Relaxed structures from a DFT study of Sb at the Σ5 (310)[001] symmetric tilt grain boundary in fcc Cu

They can include metastable forms and reference structures, such as a clean host or a free molecule. Learned potentials proposed many of the starting structures, and made any amorphous part.

A periodic cell (Cu159Sb), relaxed in r2SCAN with the first 24 atoms held:
160
Lattice="7.1513 5.6536 0 -7.1513 5.6536 0 0 0 23.2678" pbc="T T T"
Cu 0.894 0.896 0
Cu -4.469 4.713 0
Cu -0.894 4.713 0
Cu 2.682 4.714 0
Cu -2.682 6.549 0
Cu 0.894 6.549 0
Cu 4.47 6.549 0
Cu -0.894 10.367 0
Cu -2.681 3.13 1.147
Cu 0.894 3.131 1.147
Cu -2.682 8.784 1.147
Cu 0.894 8.784 1.147
Cu -0.894 1.404 1.563
Cu -4.469 7.059 1.563
Cu -0.894 7.058 1.563
Cu 2.682 7.058 1.563
Cu -0.894 1.404 21.704
Cu -4.469 7.059 21.704
Cu -0.894 7.058 21.704
Cu 2.682 7.058 21.704
Cu -2.681 3.13 22.12
Cu 0.894 3.131 22.12
Cu -2.682 8.784 22.12
Cu 0.894 8.784 22.12
Cu -6.255 5.355 2.089
Cu -2.681 5.356 2.095
Cu 0.893 5.354 2.088
Cu 4.47 5.354 2.09
Cu -4.468 3.692 2.698
Cu -0.896 3.692 2.698
Cu 2.681 3.695 2.691
Cu -0.891 9.348 2.691
Cu 0.892 1.95 3.278
Cu -2.681 7.605 3.277
Cu 0.896 7.603 3.278
Cu 4.468 7.599 3.281
Cu -4.47 5.927 3.815
Cu -0.892 5.926 3.814
Cu 2.682 5.925 3.813
Cu 6.259 5.923 3.814
Cu -2.681 4.228 4.375
Cu 0.892 4.233 4.367
Cu 4.471 4.235 4.367
Cu 0.897 9.886 4.369
Cu 2.682 2.538 4.947
Cu -0.891 8.193 4.946
Cu -0.895 2.529 4.955
Cu 2.686 8.182 4.956
Cu 0.887 0.827 5.512
Cu -2.68 6.48 5.505
Cu 0.902 6.484 5.512
Cu 4.471 6.478 5.52
Cu -4.467 4.787 6.068
Cu -0.892 4.789 6.067
Cu 2.686 4.801 6.072
Cu -0.896 10.45 6.074
Cu -2.678 3.082 6.646
Cu 0.891 3.102 6.628
Cu -2.683 8.773 6.619
Cu 0.898 8.756 6.628
Cu -0.902 1.394 7.222
Cu -4.505 7.042 7.181
Cu -0.856 7.046 7.181
Cu 2.694 7.052 7.223
Cu -2.677 5.309 7.767
Cu -6.259 5.361 7.774
Cu 0.897 5.366 7.774
Cu 4.47 5.383 7.807
Cu -4.466 3.682 8.334
Cu -0.891 3.68 8.333
Cu 2.64 3.737 8.344
Cu -0.851 9.389 8.344
Cu 0.859 1.96 8.876
Cu 0.93 7.621 8.876
Cu 4.47 7.606 8.948
Sb -2.683 7.591 9.058
Cu 2.662 5.966 9.548
Cu 6.276 5.963 9.543
Cu -4.569 5.906 9.552
Cu -0.788 5.911 9.554
Cu -2.68 4.23 10.083
Cu 0.883 4.261 10.072
Cu 4.47 4.351 10.147
Cu 0.905 9.921 10.077
Cu -0.867 2.527 10.506
Cu 2.655 8.186 10.506
Cu 2.497 2.527 10.572
Cu -0.713 8.188 10.571
Cu 4.465 6.6 11.641
Cu 0.899 0.938 11.749
Cu -4.462 4.756 11.666
Cu -0.894 4.752 11.665
Cu 2.652 4.772 11.666
Cu 0.895 6.594 11.739
Cu -0.863 10.434 11.667
Cu -2.68 6.571 11.911
Cu -0.901 2.515 12.807
Cu 2.696 8.171 12.806
Cu 2.695 2.546 12.85
Cu -0.899 8.202 12.85
Cu -2.677 4.241 13.234
Cu 0.89 4.241 13.241
Cu 4.472 4.269 13.214
Cu 0.904 9.898 13.239
Cu 2.68 5.949 13.77
Cu 6.264 5.949 13.773
Cu -4.47 5.953 13.772
Cu -0.888 5.953 13.77
Cu 0.891 1.958 14.374
Cu -2.678 7.622 14.394
Cu 0.904 7.614 14.373
Cu 4.473 7.608 14.371
Cu -4.463 3.696 14.953
Cu -0.895 3.695 14.953
Cu 2.685 3.707 14.972
Cu -0.894 9.361 14.973
Cu -6.251 5.376 15.492
Cu -2.679 5.375 15.493
Cu 0.892 5.375 15.491
Cu 4.472 5.375 15.488
Cu -0.893 1.411 16.055
Cu -4.47 7.069 16.058
Cu -0.888 7.068 16.057
Cu 2.686 7.064 16.054
Cu -2.68 3.112 16.631
Cu 0.893 3.112 16.632
Cu -2.68 8.768 16.642
Cu 0.899 8.767 16.631
Cu -4.468 4.811 17.195
Cu -0.893 4.811 17.195
Cu 2.682 4.814 17.202
Cu -0.89 10.469 17.202
Cu 0.895 0.845 17.748
Cu -2.68 6.499 17.747
Cu 0.896 6.498 17.748
Cu 4.472 6.497 17.747
Cu -0.894 2.545 18.314
Cu 2.68 2.546 18.317
Cu -0.89 8.2 18.316
Cu 2.684 8.199 18.313
Cu -2.682 4.244 18.891
Cu 0.893 4.244 18.893
Cu 4.471 4.246 18.894
Cu 0.896 9.898 18.893
Cu -4.468 5.934 19.451
Cu -0.894 5.934 19.451
Cu 2.682 5.936 19.454
Cu 6.259 5.935 19.454
Cu 0.894 1.957 19.987
Cu -2.681 7.612 19.985
Cu 0.895 7.611 19.986
Cu 4.47 7.611 19.985
Cu -4.469 3.699 20.573
Cu -0.895 3.699 20.572
Cu 2.682 3.7 20.573
Cu -0.893 9.353 20.574
Cu -6.255 5.358 21.175
Cu -2.68 5.359 21.174
Cu 0.894 5.358 21.176
Cu 4.471 5.358 21.175

A slab (Cu160Sb), relaxed in r2SCAN with the first 24 atoms held:
161
Lattice="7.1513 5.6536 0 -7.1513 5.6536 0 0 0 35.08" pbc="T T F"
Cu -0.896 1.426 16.55
Cu -4.472 7.081 16.55
Cu -0.896 7.08 16.55
Cu 2.679 7.08 16.55
Cu -2.684 3.153 16.962
Cu 0.891 3.153 16.962
Cu -2.684 8.807 16.962
Cu 0.891 8.807 16.962
Cu 0.891 0.918 18.105
Cu -4.472 4.739 18.09
Cu -0.896 4.739 18.09
Cu 2.679 4.74 18.09
Cu -2.684 6.572 18.105
Cu 0.891 6.572 18.105
Cu 4.467 6.572 18.105
Cu -0.896 10.393 18.09
Cu -2.684 3.146 19.253
Cu 0.891 3.147 19.253
Cu -2.684 8.8 19.253
Cu 0.891 8.8 19.253
Cu -0.896 1.416 19.671
Cu -4.472 7.071 19.671
Cu -0.896 7.07 19.671
Cu 2.679 7.07 19.671
Cu -4.465 4.873 6.497
Cu -0.89 4.873 6.497
Cu 2.686 4.873 6.497
Cu -0.889 10.527 6.498
Cu 0.898 0.873 7.002
Cu -2.677 6.527 7.001
Cu 0.898 6.527 7.001
Cu 4.474 6.526 7.001
Cu -0.89 2.56 7.478
Cu 2.686 2.56 7.478
Cu -0.89 8.214 7.478
Cu 2.686 8.214 7.478
Cu -2.678 4.226 8.013
Cu 0.898 4.226 8.013
Cu 4.474 4.226 8.013
Cu 0.899 9.88 8.013
Cu -4.466 5.981 8.636
Cu -0.89 5.981 8.636
Cu 2.685 5.981 8.636
Cu 6.261 5.981 8.637
Cu 0.897 2.028 9.194
Cu -2.679 7.681 9.194
Cu 0.897 7.681 9.194
Cu 4.473 7.681 9.194
Cu -4.467 3.709 9.751
Cu -0.892 3.709 9.751
Cu 2.684 3.709 9.751
Cu -0.891 9.363 9.751
Cu -6.255 5.392 10.313
Cu -2.679 5.392 10.313
Cu 0.896 5.392 10.313
Cu 4.472 5.392 10.313
Cu -0.891 1.436 10.884
Cu -4.468 7.089 10.884
Cu -0.892 7.089 10.884
Cu 2.684 7.089 10.884
Cu -2.68 3.132 11.454
Cu 0.895 3.132 11.456
Cu -2.68 8.786 11.454
Cu 0.896 8.786 11.454
Cu -4.468 4.826 12.018
Cu -0.892 4.827 12.018
Cu 2.683 4.827 12.018
Cu -0.892 10.48 12.018
Cu 0.895 0.862 12.579
Cu -2.68 6.516 12.578
Cu 0.895 6.516 12.579
Cu 4.471 6.516 12.578
Cu -0.894 2.562 13.144
Cu 2.683 2.562 13.144
Cu -0.894 8.216 13.145
Cu 2.683 8.216 13.145
Cu -2.682 4.261 13.718
Cu 0.893 4.262 13.72
Cu 4.469 4.261 13.718
Cu 0.893 9.914 13.719
Cu -4.471 5.954 14.285
Cu -0.895 5.954 14.286
Cu 2.68 5.954 14.285
Cu 6.256 5.954 14.285
Cu 0.892 1.978 14.823
Cu -2.683 7.631 14.825
Cu 0.892 7.63 14.824
Cu 4.468 7.631 14.824
Cu -4.472 3.717 15.403
Cu -0.896 3.716 15.403
Cu 2.68 3.717 15.404
Cu -0.896 9.371 15.403
Cu -6.259 5.38 16.005
Cu -2.684 5.379 16.005
Cu 0.893 5.378 16.007
Cu 4.468 5.379 16.006
Cu -6.259 5.374 20.201
Cu -2.687 5.373 20.199
Cu 0.891 5.371 20.197
Cu 4.469 5.374 20.199
Cu -4.473 3.71 20.802
Cu -0.898 3.713 20.807
Cu 2.681 3.714 20.803
Cu -0.896 9.365 20.801
Cu 0.893 1.971 21.396
Cu -2.682 7.623 21.392
Cu 0.892 7.621 21.393
Cu 4.467 7.624 21.393
Cu -4.473 5.943 21.936
Cu -0.893 5.947 21.929
Cu 2.679 5.946 21.927
Cu 6.259 5.944 21.934
Cu -2.686 4.258 22.489
Cu 0.894 4.258 22.489
Cu 4.472 4.256 22.488
Cu 0.893 9.907 22.489
Cu -0.895 2.558 23.062
Cu 2.683 2.558 23.062
Cu -0.891 8.213 23.07
Cu 2.679 8.212 23.068
Cu 0.893 0.859 23.645
Cu -2.68 6.51 23.631
Cu 0.894 6.51 23.643
Cu 4.469 6.509 23.631
Cu -4.475 4.819 24.204
Cu -0.898 4.82 24.19
Cu 2.688 4.822 24.192
Cu -0.889 10.472 24.204
Cu -2.685 3.123 24.753
Cu 0.895 3.13 24.755
Cu -2.678 8.778 24.751
Cu 0.894 8.776 24.771
Cu -0.898 1.436 25.328
Cu -4.463 7.089 25.329
Cu -0.891 7.083 25.329
Cu 2.682 7.082 25.33
Cu -6.256 5.399 25.907
Cu -2.696 5.407 25.894
Cu 0.896 5.404 25.899
Cu 4.486 5.408 25.894
Cu -4.476 3.703 26.446
Cu -0.899 3.711 26.44
Cu 2.691 3.712 26.439
Cu -0.883 9.356 26.447
Cu 0.897 2.002 26.992
Cu -2.679 7.615 27.045
Cu 4.476 7.615 27.047
Cu 0.897 7.621 27.076
Cu -4.429 5.923 27.642
Cu -0.902 5.938 27.6
Cu 2.696 5.939 27.601
Cu 6.226 5.924 27.643
Cu -2.655 4.23 28.078
Cu 4.45 4.232 28.078
Cu 0.897 4.274 28.088
Cu 0.898 9.896 28.175
Cu -0.896 2.589 28.627
Cu 2.693 2.591 28.626
Cu -0.914 8.24 28.581
Cu 2.709 8.241 28.582
Sb 0.901 0.88 29.491

A slab (Cu159Sb), relaxed in r2SCAN with the first 24 atoms held:
160
Lattice="7.1513 5.6536 0 -7.1513 5.6536 0 0 0 35.08" pbc="T T F"
Cu -0.896 1.426 16.55
Cu -4.472 7.081 16.55
Cu -0.896 7.08 16.55
Cu 2.679 7.08 16.55
Cu -2.684 3.153 16.962
Cu 0.891 3.153 16.962
Cu -2.684 8.807 16.962
Cu 0.891 8.807 16.962
Cu 0.891 0.918 18.105
Cu -4.472 4.739 18.09
Cu -0.896 4.739 18.09
Cu 2.679 4.74 18.09
Cu -2.684 6.572 18.105
Cu 0.891 6.572 18.105
Cu 4.467 6.572 18.105
Cu -0.896 10.393 18.09
Cu -2.684 3.146 19.253
Cu 0.891 3.147 19.253
Cu -2.684 8.8 19.253
Cu 0.891 8.8 19.253
Cu -0.896 1.416 19.671
Cu -4.472 7.071 19.671
Cu -0.896 7.07 19.671
Cu 2.679 7.07 19.671
Cu -4.465 4.875 6.495
Cu -0.89 4.874 6.497
Cu 2.685 4.875 6.495
Cu -0.89 10.528 6.496
Cu 0.899 0.874 7
Cu -2.677 6.528 7
Cu 0.898 6.528 7
Cu 4.473 6.528 6.999
Cu -0.89 2.561 7.478
Cu 2.686 2.561 7.477
Cu -0.89 8.215 7.476
Cu 2.686 8.215 7.476
Cu -2.678 4.227 8.012
Cu 0.899 4.228 8.012
Cu 4.473 4.228 8.011
Cu 0.898 9.881 8.011
Cu -4.466 5.982 8.635
Cu -0.89 5.982 8.636
Cu 2.685 5.982 8.634
Cu 6.261 5.982 8.635
Cu 0.897 2.028 9.193
Cu -2.679 7.682 9.193
Cu 0.897 7.682 9.193
Cu 4.472 7.682 9.192
Cu -0.892 9.364 9.749
Cu -4.467 3.711 9.75
Cu -0.892 3.711 9.751
Cu 2.684 3.711 9.751
Cu -6.255 5.393 10.311
Cu -2.68 5.393 10.312
Cu 0.896 5.393 10.312
Cu 4.471 5.393 10.311
Cu -0.892 1.437 10.883
Cu -4.467 7.091 10.884
Cu -0.892 7.091 10.884
Cu 2.683 7.09 10.883
Cu -2.681 3.132 11.454
Cu 0.896 3.133 11.454
Cu -2.68 8.787 11.454
Cu 0.895 8.787 11.454
Cu -4.468 4.828 12.018
Cu -0.892 4.828 12.017
Cu 2.684 4.828 12.018
Cu -0.892 10.481 12.016
Cu 0.895 0.863 12.578
Cu -2.681 6.517 12.578
Cu 0.895 6.517 12.578
Cu 4.47 6.516 12.577
Cu -0.893 2.562 13.143
Cu 2.682 2.563 13.145
Cu -0.894 8.217 13.145
Cu 2.682 8.216 13.144
Cu -2.682 4.261 13.718
Cu 0.893 4.262 13.718
Cu 4.469 4.262 13.72
Cu 0.893 9.915 13.719
Cu -4.471 5.955 14.286
Cu -0.896 5.955 14.285
Cu 2.68 5.955 14.286
Cu 6.255 5.955 14.283
Cu 0.891 1.978 14.824
Cu -2.683 7.631 14.824
Cu 0.892 7.63 14.824
Cu 4.468 7.63 14.824
Cu -4.472 3.717 15.402
Cu -0.897 3.716 15.402
Cu 2.679 3.718 15.403
Cu -0.896 9.371 15.404
Cu -6.259 5.379 16.006
Cu -2.683 5.378 16.006
Cu 0.891 5.378 16.007
Cu 4.469 5.379 16.006
Cu -6.261 5.374 20.202
Cu -2.686 5.373 20.199
Cu 0.892 5.373 20.201
Cu 4.467 5.374 20.203
Cu -4.47 3.713 20.802
Cu -0.897 3.711 20.803
Cu 2.678 3.712 20.804
Cu -0.896 9.364 20.809
Cu 0.89 1.971 21.392
Cu -2.682 7.623 21.393
Cu 0.89 7.622 21.394
Cu 4.47 7.625 21.393
Cu -4.47 5.947 21.934
Cu -0.896 5.945 21.929
Cu 2.68 5.947 21.934
Cu 6.257 5.946 21.94
Cu -2.681 4.256 22.49
Cu 0.892 4.256 22.488
Cu 4.47 4.254 22.483
Cu 0.894 9.906 22.483
Cu -0.894 2.559 23.071
Cu 2.682 2.559 23.063
Cu -0.895 8.213 23.077
Cu 2.682 8.213 23.063
Cu 0.897 0.858 23.64
Cu -2.678 6.514 23.639
Cu 0.89 6.516 23.639
Cu 4.466 6.512 23.639
Cu -4.468 4.818 24.188
Cu -0.894 4.822 24.195
Cu 2.68 4.818 24.189
Cu -0.893 10.473 24.2
Cu -2.681 3.119 24.759
Cu 0.895 3.119 24.761
Cu -2.68 8.78 24.761
Cu 0.893 8.78 24.762
Cu -0.892 1.437 25.339
Cu -4.459 7.094 25.334
Cu -0.893 7.091 25.344
Cu 2.673 7.095 25.334
Cu -6.255 5.404 25.89
Cu -2.681 5.403 25.885
Cu 0.894 5.404 25.885
Cu 4.47 5.403 25.89
Cu -4.473 3.707 26.437
Cu -0.893 3.72 26.439
Cu 2.689 3.708 26.437
Cu -0.892 9.359 26.456
Cu 0.901 1.95 27.064
Cu -2.675 7.609 27.071
Cu 0.891 7.608 27.071
Cu 4.468 7.604 27.063
Cu -4.471 5.938 27.591
Cu -0.892 5.928 27.64
Cu 2.687 5.938 27.589
Cu 6.26 5.956 27.598
Cu -2.691 4.248 28.071
Cu 0.907 4.249 28.071
Cu 4.455 4.279 28.107
Cu 0.912 9.932 28.106
Cu -0.891 2.611 28.575
Cu 2.671 2.599 28.582
Cu 2.697 8.251 28.581
Sb -0.892 8.223 28.992

A slab (Cu159Sb), relaxed in r2SCAN with the first 24 atoms held:
160
Lattice="7.1513 5.6536 0 -7.1513 5.6536 0 0 0 35.08" pbc="T T F"
Cu -0.896 1.426 16.55
Cu -4.472 7.081 16.55
Cu -0.896 7.08 16.55
Cu 2.679 7.08 16.55
Cu -2.684 3.153 16.962
Cu 0.891 3.153 16.962
Cu -2.684 8.807 16.962
Cu 0.891 8.807 16.962
Cu 0.891 0.918 18.105
Cu -4.472 4.739 18.09
Cu -0.896 4.739 18.09
Cu 2.679 4.74 18.09
Cu -2.684 6.572 18.105
Cu 0.891 6.572 18.105
Cu 4.467 6.572 18.105
Cu -0.896 10.393 18.09
Cu -2.684 3.146 19.253
Cu 0.891 3.147 19.253
Cu -2.684 8.8 19.253
Cu 0.891 8.8 19.253
Cu -0.896 1.416 19.671
Cu -4.472 7.071 19.671
Cu -0.896 7.07 19.671
Cu 2.679 7.07 19.671
Sb -2.68 6.647 6.419
Cu -4.547 4.815 6.482
Cu -0.811 4.819 6.485
Cu 2.677 4.901 6.499
Cu -0.884 10.553 6.498
Cu 0.887 0.879 7.007
Cu 0.907 6.533 7.011
Cu 4.474 6.549 7.007
Cu -0.872 2.555 7.497
Cu 2.661 2.594 7.465
Cu -0.869 8.248 7.464
Cu 2.668 8.208 7.498
Cu -2.679 4.231 7.989
Cu 0.913 4.226 8.039
Cu 4.473 4.262 8.028
Cu 0.881 9.879 8.037
Cu -4.447 5.978 8.621
Cu -0.911 5.979 8.624
Cu 2.682 5.983 8.649
Cu 6.262 5.982 8.648
Cu 0.911 2.017 9.207
Cu -2.679 7.658 9.153
Cu 0.883 7.672 9.208
Cu 4.472 7.691 9.196
Cu -4.468 3.709 9.75
Cu -0.891 3.709 9.749
Cu 2.694 3.702 9.755
Cu -0.901 9.357 9.754
Cu -6.245 5.393 10.314
Cu -2.68 5.387 10.309
Cu 0.887 5.395 10.313
Cu 4.474 5.4 10.32
Cu -0.889 1.437 10.888
Cu -4.459 7.086 10.888
Cu -0.899 7.088 10.889
Cu 2.684 7.091 10.889
Cu -2.68 8.779 11.44
Cu -2.679 3.134 11.456
Cu 0.898 3.133 11.456
Cu 0.894 8.787 11.456
Cu -4.466 4.826 12.019
Cu -0.894 4.826 12.019
Cu 2.68 4.829 12.016
Cu -0.888 10.482 12.017
Cu 0.897 0.864 12.582
Cu -2.681 6.515 12.579
Cu 0.893 6.517 12.581
Cu 4.47 6.519 12.582
Cu -0.893 2.564 13.145
Cu 2.684 2.565 13.147
Cu -0.895 8.218 13.147
Cu 2.681 8.218 13.145
Cu -2.682 4.262 13.724
Cu 0.895 4.262 13.717
Cu 4.469 4.261 13.708
Cu 0.891 9.916 13.719
Cu -4.47 5.955 14.284
Cu -0.895 5.954 14.284
Cu 2.682 5.955 14.284
Cu 6.255 5.955 14.284
Cu 0.892 1.979 14.824
Cu -2.683 7.632 14.821
Cu 0.893 7.633 14.825
Cu 4.467 7.632 14.825
Cu -4.472 3.718 15.405
Cu -0.895 3.718 15.404
Cu 2.681 3.72 15.405
Cu -0.897 9.374 15.404
Cu -6.258 5.38 16.003
Cu -2.682 5.38 16.008
Cu 0.892 5.38 16.004
Cu 4.469 5.379 16.005
Cu -6.261 5.373 20.2
Cu -2.684 5.373 20.199
Cu 0.892 5.373 20.201
Cu 4.467 5.374 20.201
Cu -4.472 3.714 20.8
Cu -0.896 3.714 20.801
Cu 2.679 3.713 20.802
Cu -0.897 9.367 20.801
Cu 0.893 1.97 21.392
Cu -2.683 7.623 21.392
Cu 0.892 7.623 21.392
Cu 4.468 7.624 21.393
Cu -4.47 5.945 21.931
Cu -0.894 5.945 21.931
Cu 2.682 5.944 21.933
Cu 6.257 5.945 21.933
Cu -2.682 4.256 22.488
Cu 0.894 4.255 22.489
Cu 4.47 4.255 22.489
Cu 0.893 9.909 22.489
Cu -0.893 2.56 23.065
Cu 2.683 2.56 23.067
Cu -0.893 8.213 23.067
Cu 2.681 8.214 23.065
Cu 0.894 0.86 23.636
Cu -2.682 6.513 23.636
Cu 0.893 6.513 23.636
Cu 4.469 6.513 23.637
Cu -4.47 4.822 24.195
Cu -0.894 4.822 24.195
Cu 2.681 4.822 24.196
Cu -0.895 10.476 24.196
Cu -2.682 3.127 24.761
Cu 0.894 3.127 24.763
Cu -2.682 8.78 24.762
Cu 0.893 8.78 24.763
Cu -0.893 1.441 25.332
Cu -4.469 7.095 25.333
Cu -0.893 7.094 25.333
Cu 2.682 7.095 25.332
Cu -6.257 5.412 25.891
Cu -2.682 5.412 25.892
Cu 0.894 5.412 25.892
Cu 4.47 5.412 25.892
Cu -4.468 3.712 26.442
Cu -0.892 3.713 26.442
Cu 2.684 3.712 26.443
Cu -0.892 9.366 26.442
Cu 0.897 1.958 27.067
Cu -2.679 7.612 27.067
Cu 0.897 7.611 27.067
Cu 4.472 7.611 27.066
Cu -4.468 5.944 27.606
Cu -0.892 5.944 27.607
Cu 2.684 5.945 27.606
Cu 6.259 5.944 27.606
Cu -2.679 4.256 28.079
Cu 0.896 4.256 28.079
Cu 4.472 4.256 28.08
Cu 0.897 9.91 28.079
Cu -0.891 2.603 28.581
Cu 2.684 2.604 28.581
Cu -0.891 8.258 28.581
Cu 2.684 8.257 28.581

A slab (Cu159Sb), relaxed in r2SCAN with the first 24 atoms held:
160
Lattice="7.1513 5.6536 0 -7.1513 5.6536 0 0 0 35.08" pbc="T T F"
Cu -0.896 1.426 16.55
Cu -4.472 7.081 16.55
Cu -0.896 7.08 16.55
Cu 2.679 7.08 16.55
Cu -2.684 3.153 16.962
Cu 0.891 3.153 16.962
Cu -2.684 8.807 16.962
Cu 0.891 8.807 16.962
Cu 0.891 0.918 18.105
Cu -4.472 4.739 18.09
Cu -0.896 4.739 18.09
Cu 2.679 4.74 18.09
Cu -2.684 6.572 18.105
Cu 0.891 6.572 18.105
Cu 4.467 6.572 18.105
Cu -0.896 10.393 18.09
Cu -2.684 3.146 19.253
Cu 0.891 3.147 19.253
Cu -2.684 8.8 19.253
Cu 0.891 8.8 19.253
Cu -0.896 1.416 19.671
Cu -4.472 7.071 19.671
Cu -0.896 7.07 19.671
Cu 2.679 7.07 19.671
Cu -4.472 4.852 6.527
Cu -0.884 4.853 6.527
Cu 2.69 4.868 6.512
Cu -0.896 10.521 6.512
Cu 0.897 0.865 7.021
Cu 0.898 6.52 7.021
Cu 4.474 6.522 7.007
Cu -0.902 2.56 7.484
Cu 2.678 2.559 7.508
Cu -0.884 8.212 7.508
Cu 2.698 8.214 7.485
Cu 0.893 4.231 8.023
Cu 4.473 4.225 8.028
Cu -2.678 4.251 8.034
Cu 0.902 9.884 8.022
Cu -4.434 5.987 8.622
Cu -0.923 5.987 8.623
Cu 2.691 5.985 8.647
Cu 6.254 5.984 8.647
Cu 0.9 2.022 9.196
Cu -2.679 7.657 9.162
Cu 0.894 7.676 9.197
Cu 4.474 7.681 9.201
Cu 2.689 3.708 9.748
Cu -0.897 9.36 9.747
Cu -4.468 3.712 9.755
Cu -0.891 3.713 9.755
Cu -6.256 5.391 10.315
Cu -2.68 5.397 10.312
Cu 0.896 5.392 10.315
Cu 4.472 5.396 10.326
Cu -0.89 1.44 10.887
Cu -4.463 7.086 10.879
Cu -0.897 7.087 10.881
Cu 2.682 7.093 10.888
Cu -2.681 8.784 11.448
Cu -2.68 3.136 11.456
Cu 0.899 3.134 11.452
Cu 0.892 8.786 11.452
Cu -4.468 4.828 12.019
Cu -0.892 4.827 12.02
Cu 2.684 4.826 12.018
Cu -0.893 10.479 12.019
Cu 0.896 0.864 12.577
Cu -2.68 6.514 12.581
Cu 0.895 6.516 12.577
Cu 4.47 6.521 12.581
Cu -0.891 2.564 13.146
Cu 2.684 2.562 13.141
Cu -0.895 8.215 13.14
Cu 2.681 8.218 13.146
Cu -2.682 4.26 13.72
Cu 0.894 4.261 13.717
Cu 4.47 4.262 13.719
Cu 0.893 9.915 13.717
Cu -4.472 5.955 14.285
Cu -0.894 5.955 14.285
Cu 2.681 5.954 14.286
Cu 6.256 5.954 14.284
Cu 0.894 1.978 14.823
Cu -2.683 7.632 14.824
Cu 0.891 7.632 14.824
Cu 4.467 7.63 14.826
Cu -4.472 3.718 15.405
Cu -0.896 3.718 15.405
Cu 2.679 3.716 15.404
Cu -0.895 9.369 15.403
Cu -6.261 5.379 16.005
Cu -2.684 5.38 16.005
Cu 0.893 5.379 16.005
Cu 4.469 5.378 16.008
Cu -6.258 5.374 20.2
Cu -2.684 5.375 20.202
Cu 0.889 5.374 20.199
Cu 4.466 5.371 20.197
Cu -4.472 3.713 20.8
Cu -0.897 3.712 20.802
Cu 2.677 3.714 20.807
Cu -0.894 9.368 20.804
Cu 0.891 1.971 21.393
Cu -2.683 7.625 21.396
Cu 0.894 7.623 21.393
Cu 4.467 7.622 21.393
Cu -4.469 5.944 21.935
Cu -0.897 5.943 21.936
Cu 2.683 5.947 21.93
Cu 6.255 5.946 21.927
Cu -2.683 4.254 22.49
Cu 0.89 4.258 22.49
Cu 4.47 4.258 22.49
Cu 0.897 9.911 22.489
Cu -0.897 2.559 23.068
Cu 2.681 2.558 23.063
Cu -0.893 8.212 23.063
Cu 2.684 8.214 23.07
Cu 0.893 0.856 23.632
Cu -2.683 6.513 23.645
Cu 0.895 6.511 23.631
Cu 4.47 6.51 23.643
Cu -4.465 4.819 24.205
Cu -0.899 4.82 24.205
Cu 2.677 4.821 24.191
Cu -0.888 10.476 24.193
Cu -2.681 3.123 24.771
Cu 0.891 3.124 24.754
Cu -2.681 8.785 24.755
Cu 0.897 8.779 24.752
Cu -0.894 1.429 25.33
Cu -4.474 7.09 25.329
Cu -0.887 7.09 25.33
Cu 2.684 7.084 25.329
Cu -6.241 5.409 25.895
Cu -2.681 5.4 25.907
Cu 0.88 5.408 25.895
Cu 4.471 5.405 25.901
Cu -4.459 3.703 26.448
Cu -0.901 3.704 26.447
Cu 2.677 3.712 26.441
Cu -0.885 9.367 26.44
Cu 0.899 1.963 27.047
Cu 0.897 7.616 27.046
Cu -2.679 7.656 26.992
Cu 4.472 7.622 27.076
Cu -4.502 5.925 27.644
Cu -0.854 5.925 27.643
Cu 2.673 5.939 27.601
Cu 6.271 5.939 27.602
Cu 0.92 4.231 28.079
Cu 4.473 4.274 28.089
Cu 0.874 9.886 28.078
Cu -2.679 4.244 28.176
Cu -0.867 2.588 28.582
Cu 2.678 2.59 28.628
Cu -0.882 8.246 28.626
Cu 2.662 8.241 28.582
Sb -2.675 6.536 29.491
